Relaxed crystal structures

La2Au3Sn5 (Cmc21), relaxed in r2SCAN:
{"group": "Cmc2_1", "cell": {"a": 4.658, "b": 25.925, "c": 8.62}, "sites": [["La", "4a", 0, 0.0373, -0.0388], ["La", "4a", 0, 0.3264, 0], ["Au", "4a", 0, 0.0959, 0.6296], ["Au", "4a", 0, 0.2646, 0.6489], ["Au", "4a", 0, 0.4596, 0.8123], ["Sn", "4a", 0, 0.1021, 0.3072], ["Sn", "4a", 0, 0.172, 0.841], ["Sn", "4a", 0, 0.2491, 0.3292], ["Sn", "4a", 0, 0.3688, 0.5825], ["Sn", "4a", 0, 0.4558, 0.1359]]}

ScAuSn (F-43m), relaxed in PBEsol:
{"group": "F-43m", "cell": {"a": 6.42}, "sites": [["Sc", "4a", 0, 0, 0], ["Sn", "4b", 0.5, 0.5, 0.5], ["Au", "4c", 0.25, 0.25, 0.25]]}

AuCrTe4 (P21/c), relaxed in r2SCAN:
{"group": "P2_1/c", "cell": {"a": 6.906, "b": 6.826, "c": 6.731, "beta": 89.01}, "sites": [["Cr", "2a", 0, 0, 0], ["Au", "2d", 0.5, 0, 0.5], ["Te", "4e", 0.3693, 0.393, 0.3817], ["Te", "4e", 0.1029, 0.635, 0.8671]]}

MnAuBi4 (P21/c), relaxed in r2SCAN:
{"group": "P2_1/c", "cell": {"a": 6.922, "b": 6.93, "c": 6.96, "beta": 91.34}, "sites": [["Mn", "2a", 0, 0, 0], ["Au", "2d", 0.5, 0, 0.5], ["Bi", "4e", 0.3702, 0.3727, 0.3701], ["Bi", "4e", 0.1203, 0.6292, 0.871]]}

NiAuGa4 (P4/mmm), relaxed in r2SCAN:
{"group": "P4/mmm", "cell": {"a": 4.008, "c": 6.237}, "sites": [["Ni", "1a", 0, 0, 0], ["Au", "1d", 0.5, 0.5, 0.5], ["Ga", "4i", 0, 0.5, 0.2189]]}

MnAuTe4 (P21/c), relaxed in r2SCAN:
{"group": "P2_1/c", "cell": {"a": 6.951, "b": 6.922, "c": 6.869, "beta": 89.94}, "sites": [["Mn", "2a", 0, 0, 0], ["Au", "2d", 0.5, 0, 0.5], ["Te", "4e", 0.379, 0.3896, 0.384], ["Te", "4e", 0.1073, 0.6221, 0.8806]]}

MnAuTe4 (P2/m), relaxed in PBEsol:
{"group": "P2/m", "cell": {"a": 5.352, "b": 3.951, "c": 7.228, "beta": 90.8}, "sites": [["Mn", "1a", 0, 0, 0], ["Au", "1f", 0, 0.5, 0.5], ["Te", "2m", 0.2378, 0, 0.315], ["Te", "2n", 0.2806, 0.5, 0.8743]]}

Mn2AuTe6 (Pbca), relaxed in r2SCAN:
{"group": "Pbca", "cell": {"a": 20.629, "b": 6.968, "c": 6.944}, "sites": [["Au", "4a", 0, 0, 0], ["Mn", "8c", 0.3328, -0.0028, 0.0019], ["Te", "8c", 0.1295, 0.3818, 0.3834], ["Te", "8c", 0.4602, 0.3905, 0.3862], ["Te", "8c", 0.7945, 0.3828, 0.3823]]}

MgMnAuTe6 (Pca21), relaxed in r2SCAN:
{"group": "Pca2_1", "cell": {"a": 7.023, "b": 6.988, "c": 20.9}, "sites": [["Au", "4a", 0.0015, 0.7557, 0], ["Mn", "4a", 0.0002, 0.7506, 0.3343], ["Mg", "4a", 0.9986, 0.7485, 0.666], ["Te", "4a", 0.3889, 0.1382, 0.1282], ["Te", "4a", 0.389, 0.1357, 0.4612], ["Te", "4a", 0.3818, 0.1332, 0.7971], ["Te", "4a", 0.6169, 0.3674, 0.8699], ["Te", "4a", 0.6145, 0.3695, 0.5345], ["Te", "4a", 0.6136, 0.3597, 0.2084]]}

MgMn3Au2Te12 (P21), relaxed in r2SCAN:
{"group": "P2_1", "cell": {"a": 6.974, "b": 20.755, "c": 7.008, "beta": 89.94}, "sites": [["Au", "2a", 0.7547, -0.0014, 0.0007], ["Au", "2a", 0.2521, 0, 0.5015], ["Mn", "2a", 0.7513, 0.3344, 0.0035], ["Mn", "2a", 0.252, 0.3332, 0.5028], ["Mg", "2a", 0.7488, 0.6655, 0.9948], ["Mn", "2a", 0.2486, 0.667, 0.4946], ["Te", "2a", 0.1308, 0.127, 0.3974], ["Te", "2a", 0.8595, 0.129, 0.8838], ["Te", "2a", 0.1381, 0.4603, 0.3903], ["Te", "2a", 0.8654, 0.4611, 0.8871], ["Te", "2a", 0.1325, 0.7942, 0.3813], ["Te", "2a", 0.8665, 0.7968, 0.8783], ["Te", "2a", 0.3665, 0.8714, 0.6104], ["Te", "2a", 0.631, 0.8692, 0.1164], ["Te", "2a", 0.3598, 0.5395, 0.6112], ["Te", "2a", 0.6291, 0.5345, 0.1115], ["Te", "2a", 0.3681, 0.2068, 0.6137], ["Te", "2a", 0.643, 0.207, 0.1229]]}

MgMn3Au2Te12 (Pm), relaxed in r2SCAN:
{"group": "Pm", "cell": {"a": 5.729, "b": 4.121, "c": 22.299, "beta": 90}, "sites": [["Au", "1b", 0, 0.5, 0], ["Au", "1a", 0.5018, 0, 0.5046], ["Mg", "1a", -0.0041, 0, 0.1714], ["Mn", "1b", 0.4955, 0.5, 0.3351], ["Mn", "1b", 0.512, 0.5, 0.6724], ["Mn", "1a", 0.011, 0, 0.8329], ["Te", "1a", 0.776, 0, 0.0527], ["Te", "1a", 0.2197, 0, 0.9453], ["Te", "1b", 0.3154, 0.5, 0.1315], ["Te", "1b", 0.667, 0.5, 0.2171], ["Te", "1a", 0.1815, 0, 0.2972], ["Te", "1a", 0.8021, 0, 0.3748], ["Te", "1b", 0.2854, 0.5, 0.4494], ["Te", "1b", 0.723, 0.5, 0.5587], ["Te", "1a", 0.2037, 0, 0.6336], ["Te", "1a", 0.8303, 0, 0.7136], ["Te", "1b", 0.3289, 0.5, 0.7916], ["Te", "1b", 0.7039, 0.5, 0.8711]]}

MgMn3Au2Te12 (P2/m), relaxed in r2SCAN:
{"group": "P2/m", "cell": {"a": 5.714, "b": 4.132, "c": 22.294, "beta": 90.32}, "sites": [["Mn", "1a", 0, 0, 0], ["Mg", "1h", 0.5, 0.5, 0.5], ["Au", "2n", 0.0015, 0.5, 0.1681], ["Mn", "2m", -0.0006, 0, 0.3374], ["Te", "2n", 0.3091, 0.5, 0.9605], ["Te", "2m", 0.2153, 0, 0.1123], ["Te", "2m", 0.7837, 0, 0.2223], ["Te", "2n", 0.3055, 0.5, 0.2984], ["Te", "2n", 0.6864, 0.5, 0.3767], ["Te", "2m", 0.1805, 0, 0.4586]]}

Mn2AuTe6 (Pnnm), relaxed in r2SCAN:
{"group": "Pnnm", "cell": {"a": 5.704, "b": 22.262, "c": 4.11}, "sites": [["Au", "2a", 0, 0, 0], ["Mn", "4g", 0.4909, 0.3309, 0], ["Te", "4g", 0.2788, 0.4454, 0], ["Te", "4g", 0.2995, 0.1302, 0], ["Te", "4g", 0.6738, 0.2106, 0]]}

Mn2AuTe6 (P21/c), relaxed in r2SCAN:
{"group": "P2_1/c", "cell": {"a": 9.736, "b": 6.984, "c": 15.399, "beta": 108.04}, "sites": [["Au", "2a", 0, 0, 0], ["Au", "2b", 0.5, 0, 0], ["Mn", "4e", 0.6673, -0.0013, 0.3312], ["Mn", "4e", 0.1676, -0.0087, 0.3334], ["Te", "4e", 0.1273, 0.3777, 0.2579], ["Te", "4e", 0.7986, 0.3846, 0.589], ["Te", "4e", 0.4601, 0.3946, 0.9197], ["Te", "4e", 0.5512, 0.619, 0.3325], ["Te", "4e", 0.2205, 0.621, 0.6688], ["Te", "4e", 0.8805, 0.6048, 0.0008]]}
